Relaxed structures from a DFT study of one Li atom on free-standing pristine monolayer 1T-ZrS2

They can include metastable forms and reference structures, such as a clean host or a free molecule. Learned potentials proposed many of the starting structures, and made any amorphous part.

A slab (LiS32Zr16, net moment 1 μB), relaxed in r2SCAN+rVV10:
49
Lattice="14.7135 0 0 -7.3568 12.7423 0 0 0 17" pbc="T T F"
S 6.442 12.212 6.443
S 0.954 2.659 6.475
S 8.261 2.665 6.548
S 11.917 2.667 6.499
S -0.921 5.838 6.51
S 2.778 5.83 6.538
S 10.091 5.832 6.541
S -2.765 9.03 6.503
S 0.922 9.031 6.514
S 4.613 8.994 6.479
S 8.265 8.995 6.499
S -4.578 12.24 6.494
S -0.922 12.238 6.54
S 2.732 12.243 6.496
S 4.616 2.668 6.564
S 6.438 5.822 6.561
Zr -0.92 1.629 7.831
Zr -6.412 11.131 7.837
Zr 4.567 11.136 7.828
Zr -0.925 7.966 7.942
Zr 2.784 1.611 7.962
Zr 6.435 1.592 8.028
Zr 10.077 1.614 7.97
Zr -2.761 4.788 7.955
Zr 0.918 4.791 7.957
Zr 4.591 4.777 8.02
Zr 8.278 4.781 8.03
Zr 6.432 7.926 7.965
Zr -4.59 7.959 7.964
Zr 2.748 7.962 7.958
Zr -2.751 11.15 7.963
Zr 0.907 11.144 7.958
S 0.887 0.515 9.375
S 4.573 0.518 9.442
S 8.294 0.514 9.427
S 11.989 0.509 9.387
S -0.923 3.681 9.366
S 2.736 3.707 9.426
S 10.138 3.707 9.43
S -2.756 6.902 9.399
S 0.916 6.902 9.41
S 4.593 6.925 9.424
S 8.273 6.926 9.443
S -4.633 10.106 9.37
S -0.919 10.083 9.402
S 2.786 10.106 9.365
S 6.434 10.127 9.377
S 6.43 3.717 9.463
Li 6.437 12.214 10.557

A slab (LiS32Zr16, net moment 1 μB), relaxed in r2SCAN+rVV10:
49
Lattice="14.7135 0 0 -7.3568 12.7423 0 0 0 17" pbc="T T F"
S 8.273 8.945 6.386
S 6.373 12.247 6.359
S -4.532 12.252 6.377
S 0.924 2.647 6.48
S 4.628 2.66 6.509
S 8.276 2.651 6.544
S 11.919 2.66 6.503
S -0.928 5.832 6.489
S 2.769 5.831 6.484
S 6.447 5.811 6.501
S 10.104 5.81 6.489
S -2.761 9.022 6.48
S 0.92 9.036 6.494
S 4.603 9.019 6.481
S -0.898 12.236 6.488
S 2.735 12.238 6.495
Zr 8.271 11.149 7.566
Zr 2.777 1.616 7.898
Zr 13.771 1.62 7.884
Zr 0.917 4.792 7.92
Zr 6.426 7.933 7.904
Zr 10.121 7.934 7.897
Zr -0.92 7.964 7.914
Zr 2.753 7.964 7.918
Zr -2.732 11.163 7.889
Zr 4.562 11.162 7.881
Zr 6.444 1.6 7.987
Zr 10.103 1.6 7.986
Zr 4.596 4.777 7.96
Zr 8.273 4.771 7.984
Zr 11.949 4.781 7.955
Zr 0.913 11.149 7.954
S 0.914 0.445 9.283
S -4.68 10.138 9.291
S 6.514 10.141 9.286
S 4.561 0.512 9.368
S 8.275 0.523 9.419
S 11.987 0.512 9.36
S -0.913 3.693 9.375
S 2.745 3.697 9.376
S 6.425 3.724 9.434
S 10.124 3.724 9.425
S -2.772 6.927 9.367
S 0.916 6.906 9.364
S 4.606 6.928 9.372
S 8.275 6.944 9.37
S -0.946 10.091 9.37
S 2.783 10.096 9.375
Li -6.438 11.151 10.641

A slab (LiS32Zr16, net moment 1 μB), relaxed in r2SCAN+rVV10:
49
Lattice="14.7135 0 0 -7.3568 12.7423 0 0 0 17" pbc="T T F"
S 0.814 2.676 6.382
S 4.622 2.668 6.358
S -4.633 12.111 6.386
S 8.259 2.659 6.499
S 11.894 2.657 6.484
S -0.99 5.825 6.509
S 2.712 5.812 6.481
S 6.433 5.824 6.499
S 10.074 5.816 6.541
S -2.807 8.977 6.507
S 0.866 8.997 6.482
S 4.566 8.997 6.489
S 8.247 8.975 6.485
S -0.969 12.187 6.482
S 2.717 12.201 6.49
S 6.397 12.189 6.479
Zr 2.72 1.574 7.567
Zr 6.429 1.581 7.885
Zr 13.723 1.583 7.893
Zr 0.859 4.78 7.904
Zr 4.582 4.783 7.882
Zr 2.721 7.952 7.918
Zr -2.791 11.1 7.907
Zr 0.887 11.127 7.916
Zr 4.557 11.128 7.912
Zr 8.23 11.097 7.894
Zr 10.078 1.573 7.952
Zr 8.247 4.764 7.984
Zr 11.908 4.763 7.984
Zr -0.962 7.943 7.962
Zr 6.4 7.945 7.953
Zr 10.076 7.935 7.982
S 0.96 0.558 9.292
S 4.483 0.562 9.287
S 2.725 3.605 9.284
S 8.212 0.515 9.377
S 11.938 0.51 9.366
S -0.926 3.674 9.37
S 6.364 3.676 9.361
S 10.074 3.684 9.418
S -2.79 6.886 9.435
S 0.894 6.861 9.373
S 4.55 6.856 9.376
S 8.227 6.885 9.418
S -4.639 10.107 9.37
S -0.969 10.091 9.372
S 2.721 10.07 9.363
S 6.408 10.089 9.366
Li 2.712 1.568 10.642
